Relaxed structures: P-3m1 PtS2(0001) on P-3m1 BaMg2Sb2(0001)

7 cells of PtS2(0001) on 4 of BaMg2Sb2(0001), with [1-540] along [11-20]; the film is strained by +1.5% and +1.5% in the plane and −2.3% along its normal. The learned potential PET-MAD placed the film on the substrate, for up to three pairs of terminations. DFT then relaxed up to 6 Å on each side of the interface, with the rest of the substrate held and the rest of the film rigid, and the same atoms of each slab alone.

The interface (12 Ba, 24 Mg, 35 Pt, 70 S and 24 Sb atoms), relaxed in r2SCAN+rVV10:
165
Lattice="9.5518 0 0 -4.7759 8.2721 0 0 0 60.48" pbc="T T F"
Mg 2.383 1.381 6.759
Mg 7.159 1.381 6.759
Mg -0.004 5.517 6.759
Mg 4.771 5.517 6.759
Sb -0.002 2.758 7.292
Sb 4.774 2.758 7.292
Sb -2.39 6.894 7.292
Sb 2.386 6.894 7.292
Ba 0.001 0.003 9.597
Ba 4.777 0.003 9.597
Ba -2.387 4.139 9.597
Ba 2.389 4.139 9.597
Sb 2.388 1.379 11.779
Sb 7.164 1.379 11.779
Sb 0 5.515 11.779
Sb 4.776 5.515 11.779
Mg 0 2.757 12.656
Mg 4.776 2.757 12.656
Mg -2.388 6.893 12.656
Mg 2.388 6.893 12.656
Mg 2.388 1.379 14.675
Mg 7.164 1.379 14.675
Mg 0 5.515 14.675
Mg 4.776 5.515 14.675
Sb 0 2.757 15.552
Sb 4.776 2.757 15.552
Sb -2.388 6.893 15.552
Sb 2.388 6.893 15.552
Ba 0 0 17.74
Ba 4.776 0 17.74
Ba -2.388 4.136 17.74
Ba 2.388 4.136 17.74
Sb 2.388 1.379 19.928
Sb 7.164 1.379 19.928
Sb 0 5.515 19.928
Sb 4.776 5.515 19.928
Mg 0 2.757 20.806
Mg 4.776 2.757 20.806
Mg -2.388 6.893 20.806
Mg 2.388 6.893 20.806
Mg 2.388 1.379 22.824
Mg 7.164 1.379 22.824
Mg 0 5.515 22.824
Mg 4.776 5.515 22.824
Sb 0 2.757 23.701
Sb 4.776 2.757 23.701
Sb -2.388 6.893 23.701
Sb 2.388 6.893 23.701
Ba 4.784 0.018 25.906
Ba -2.386 4.134 25.896
Ba 2.365 4.135 25.906
Ba 4.78 8.256 25.907
Sb 7.2 1.357 28.092
Sb 4.745 5.481 28.068
Sb -0.015 5.565 28.073
Sb 2.374 1.381 28.188
Mg 4.86 2.747 28.874
Mg -0.05 2.853 28.892
Mg -2.447 6.827 28.881
Mg 2.391 6.866 28.995
S 8.445 0.255 31.335
S 5.698 2.644 31.343
S -0.369 3.791 31.339
S 2.988 5.077 31.318
S -3.102 6.24 31.343
S 0.329 7.373 31.328
S 2.333 1.471 31.391
Pt 7.107 4.226 32.505
Pt 6.415 0.675 32.566
Pt 0.276 1.86 32.597
Pt 3.698 3.055 32.585
Pt 0.974 5.406 32.563
Pt 4.376 6.602 32.565
Pt -1.754 7.764 32.595
S 4.379 1.083 33.771
S 7.761 2.284 33.755
S 1.648 3.443 33.769
S 5.095 4.629 33.751
S -1.094 5.762 33.753
S 2.331 6.983 33.753
S -3.809 8.158 33.775
S 8.467 0.287 36.315
S 2.326 1.468 36.315
S 5.738 2.65 36.315
S -0.403 3.832 36.315
S 3.009 5.013 36.315
S -3.132 6.195 36.315
S 0.28 7.377 36.315
Pt 6.42 0.683 37.511
Pt 0.279 1.865 37.511
Pt 3.691 3.047 37.511
Pt 7.102 4.228 37.511
Pt 0.961 5.41 37.511
Pt 4.373 6.592 37.511
Pt -1.768 7.774 37.511
S 4.373 1.077 38.704
S 7.784 2.258 38.704
S 1.644 3.44 38.704
S 5.055 4.622 38.704
S -1.085 5.803 38.704
S 2.326 6.985 38.704
S -3.814 8.167 38.704
S 8.467 0.287 41.291
S 2.326 1.468 41.291
S 5.738 2.65 41.291
S -0.403 3.832 41.291
S 3.009 5.013 41.291
S -3.132 6.195 41.291
S 0.28 7.377 41.291
Pt 6.42 0.683 42.487
Pt 0.279 1.865 42.487
Pt 3.691 3.047 42.487
Pt 7.102 4.228 42.487
Pt 0.961 5.41 42.487
Pt 4.373 6.592 42.487
Pt -1.768 7.774 42.487
S 4.373 1.077 43.681
S 7.784 2.258 43.681
S 1.644 3.44 43.681
S 5.055 4.622 43.681
S -1.085 5.803 43.681
S 2.326 6.985 43.681
S -3.814 8.167 43.681
S 8.467 0.287 46.267
S 2.326 1.468 46.267
S 5.738 2.65 46.267
S -0.403 3.832 46.267
S 3.009 5.013 46.267
S -3.132 6.195 46.267
S 0.28 7.377 46.267
Pt 6.42 0.683 47.463
Pt 0.279 1.865 47.463
Pt 3.691 3.047 47.463
Pt 7.102 4.228 47.463
Pt 0.961 5.41 47.463
Pt 4.373 6.592 47.463
Pt -1.768 7.774 47.463
S 4.373 1.077 48.657
S 7.784 2.258 48.657
S 1.644 3.44 48.657
S 5.055 4.622 48.657
S -1.085 5.803 48.657
S 2.326 6.985 48.657
S -3.814 8.167 48.657
S 8.464 0.281 51.249
S 2.324 1.462 51.249
S 5.735 2.644 51.249
S -0.405 3.826 51.249
S 3.006 5.007 51.249
S -3.135 6.189 51.249
S 0.277 7.371 51.249
Pt 6.417 0.673 52.433
Pt 0.277 1.855 52.433
Pt 3.688 3.037 52.433
Pt 7.099 4.218 52.433
Pt 0.959 5.4 52.433
Pt 4.37 6.582 52.433
Pt -1.77 7.763 52.433
S 4.37 1.068 53.639
S 7.782 2.25 53.639
S 1.641 3.431 53.639
S 5.053 4.613 53.639
S -1.088 5.795 53.639
S 2.323 6.976 53.639
S -3.817 8.158 53.639

The strained slab of P-3m1 PtS2(0001) alone (35 Pt and 70 S atoms), relaxed in r2SCAN+rVV10:
105
Lattice="9.5518 0 0 -4.7759 8.2721 0 0 0 35.84" pbc="T T F"
S 8.466 0.288 6.767
S 2.326 1.47 6.767
S 5.738 2.653 6.767
S -0.403 3.834 6.766
S 3.008 5.016 6.767
S -3.131 6.198 6.767
S 0.28 7.379 6.766
Pt 6.42 0.682 7.972
Pt 0.28 1.864 7.97
Pt 3.691 3.046 7.972
Pt 7.103 4.228 7.972
Pt 0.961 5.41 7.972
Pt 4.373 6.59 7.971
Pt -1.767 7.773 7.972
S 4.373 1.076 9.157
S 7.785 2.258 9.156
S 1.643 3.441 9.156
S 5.055 4.621 9.156
S -1.085 5.804 9.158
S 2.328 6.984 9.157
S -3.815 8.167 9.156
S 8.463 0.294 11.75
S 2.323 1.476 11.75
S 5.734 2.658 11.75
S -0.406 3.84 11.75
S 3.005 5.021 11.75
S -3.135 6.203 11.75
S 0.276 7.385 11.75
Pt 6.416 0.691 12.945
Pt 0.276 1.873 12.945
Pt 3.687 3.054 12.945
Pt 7.098 4.236 12.945
Pt 0.958 5.418 12.945
Pt 4.369 6.599 12.945
Pt -1.771 7.781 12.945
S 4.369 1.084 14.139
S 7.78 2.266 14.139
S 1.64 3.448 14.139
S 5.051 4.629 14.139
S -1.089 5.811 14.139
S 2.322 6.993 14.139
S -3.818 8.175 14.139
S 8.463 0.294 16.726
S 2.323 1.476 16.726
S 5.734 2.658 16.726
S -0.406 3.84 16.726
S 3.005 5.021 16.726
S -3.135 6.203 16.726
S 0.276 7.385 16.726
Pt 6.416 0.691 17.922
Pt 0.276 1.873 17.922
Pt 3.687 3.054 17.922
Pt 7.098 4.236 17.922
Pt 0.958 5.418 17.922
Pt 4.369 6.599 17.922
Pt -1.771 7.781 17.922
S 4.369 1.084 19.115
S 7.78 2.266 19.115
S 1.64 3.448 19.115
S 5.051 4.629 19.115
S -1.089 5.811 19.115
S 2.322 6.993 19.115
S -3.818 8.175 19.115
S 8.463 0.294 21.702
S 2.323 1.476 21.702
S 5.734 2.658 21.702
S -0.406 3.84 21.702
S 3.005 5.021 21.702
S -3.135 6.203 21.702
S 0.276 7.385 21.702
Pt 6.416 0.691 22.898
Pt 0.276 1.873 22.898
Pt 3.687 3.054 22.898
Pt 7.098 4.236 22.898
Pt 0.958 5.418 22.898
Pt 4.369 6.599 22.898
Pt -1.771 7.781 22.898
S 4.369 1.084 24.091
S 7.78 2.266 24.091
S 1.64 3.448 24.091
S 5.051 4.629 24.091
S -1.089 5.811 24.091
S 2.322 6.993 24.091
S -3.818 8.175 24.091
S 8.46 0.288 26.684
S 2.32 1.47 26.684
S 5.731 2.652 26.684
S -0.409 3.833 26.684
S 3.002 5.015 26.684
S -3.138 6.197 26.684
S 0.273 7.379 26.684
Pt 6.413 0.681 27.868
Pt 0.273 1.863 27.868
Pt 3.684 3.044 27.868
Pt 7.096 4.226 27.868
Pt 0.955 5.408 27.868
Pt 4.367 6.59 27.868
Pt -1.774 7.771 27.868
S 4.367 1.076 29.074
S 7.778 2.257 29.074
S 1.638 3.439 29.074
S 5.049 4.621 29.074
S -1.092 5.803 29.074
S 2.32 6.984 29.074
S -3.821 8.166 29.074
